Relaxed structures from a DFT study of these cases:
- bis(ethylcyclopentadienyl)ruthenium adsorbed on Ru(0001), with a quarter layer of O in hcp hollows (2×2)
- the reaction Ru(EtCp)2 → C14H17Ru* + H* (by C-H scission, on the surface's metal atoms; Ru(EtCp)2 = bis(ethylcyclopentadienyl)ruthenium) on Ru(0001), with a quarter layer of O in hcp hollows (2×2)
- the reaction Ru(EtCp)2 → C14H17Ru* + H* (by C-H scission, with the H going to the surface's O; Ru(EtCp)2 = bis(ethylcyclopentadienyl)ruthenium) on Ru(0001), with a quarter layer of O in hcp hollows (2×2)
- the reaction Ru(EtCp)2 → Ru(EtCp)* + EtCp* (Ru(EtCp)2 = bis(ethylcyclopentadienyl)ruthenium) on Ru(0001), with a quarter layer of O in hcp hollows (2×2)

They can include metastable forms and reference structures, such as a clean host or a free molecule. Learned potentials proposed many of the starting structures, and made any amorphous part.

A slab (C14H18O4Ru65), relaxed in r2SCAN+rVV10 with the first 32 atoms held:
101
Lattice="10.788 0 0 -5.394 9.3427 0 0 0 30" pbc="T T F"
Ru 0 1.557 6
Ru 2.697 1.557 6
Ru 5.394 1.557 6
Ru 8.091 1.557 6
Ru -1.348 3.893 6
Ru 1.349 3.893 6
Ru 4.046 3.893 6
Ru 6.743 3.893 6
Ru -2.697 6.229 6
Ru 0 6.229 6
Ru 2.697 6.229 6
Ru 5.394 6.229 6
Ru -4.045 8.564 6
Ru -1.348 8.564 6
Ru 1.349 8.564 6
Ru 4.046 8.564 6
Ru 1.349 0.779 8.126
Ru 4.045 0.779 8.126
Ru 6.743 0.779 8.126
Ru 9.44 0.779 8.126
Ru 0 3.114 8.126
Ru 2.697 3.114 8.126
Ru 5.394 3.114 8.126
Ru 8.091 3.114 8.126
Ru -1.348 5.45 8.126
Ru 1.349 5.45 8.126
Ru 4.046 5.45 8.126
Ru 6.743 5.45 8.126
Ru -2.697 7.786 8.126
Ru 0 7.786 8.126
Ru 2.697 7.786 8.126
Ru 5.394 7.786 8.126
Ru 0 1.556 10.219
Ru 5.382 1.561 10.225
Ru -2.714 6.227 10.217
Ru 2.698 6.232 10.211
Ru 2.702 1.53 10.288
Ru 8.087 1.535 10.27
Ru -1.333 3.902 10.256
Ru 1.326 3.904 10.258
Ru 4.063 3.907 10.273
Ru 6.718 3.911 10.276
Ru 0.002 6.213 10.255
Ru 5.394 6.217 10.283
Ru -4.045 8.58 10.254
Ru -1.373 8.581 10.278
Ru 1.357 8.581 10.269
Ru 4.038 8.569 10.295
Ru 2.695 3.108 12.273
Ru 8.086 3.118 12.27
Ru -0.006 3.226 12.34
Ru -1.254 5.399 12.337
Ru 1.265 5.393 12.328
Ru -0.043 7.77 12.308
Ru -2.712 7.859 12.334
Ru 2.672 7.885 12.339
Ru 3.951 0.705 12.45
Ru 6.81 0.749 12.355
Ru 9.336 0.748 12.36
Ru 1.397 0.761 12.359
Ru 5.393 3.216 12.357
Ru 4.11 5.402 12.354
Ru 6.664 5.393 12.383
Ru 5.389 7.775 12.438
O -0.052 1.636 13.491
O 5.408 1.615 13.504
O -2.583 6.221 13.549
O 2.653 6.212 13.47
H 0.367 0.118 14.704
H 1.482 7.39 14.749
C 4.943 7.432 14.687
H 3.893 7.693 14.704
Ru -1.552 7.764 14.671
C -4.821 8.402 14.68
H 4.158 4.653 14.758
H 0.638 4.926 15.087
H 5.824 0.503 15.229
H -1.828 4.459 15.337
C 0.605 7.615 15.332
C 5.448 6.238 15.374
C -3.657 7.865 15.42
H 6.252 3.568 15.606
C 0.072 8.905 15.617
C 4.647 5.014 15.676
C 6.704 6.517 15.816
C 0.103 5.166 16.014
C -0.173 6.634 16.027
H -0.823 3.218 16.086
C -1.119 4.267 16.146
H -3.436 8.54 16.249
C 5.444 3.869 16.28
H 3.812 5.295 16.333
H 4.805 2.998 16.439
H 7.322 5.818 16.359
C -1.016 8.74 16.517
H 0.809 4.958 16.829
C -1.16 7.336 16.782
H 3.79 0.196 16.942
H -1.634 4.417 17.098
H 5.888 4.145 17.24
H -1.898 6.888 17.427
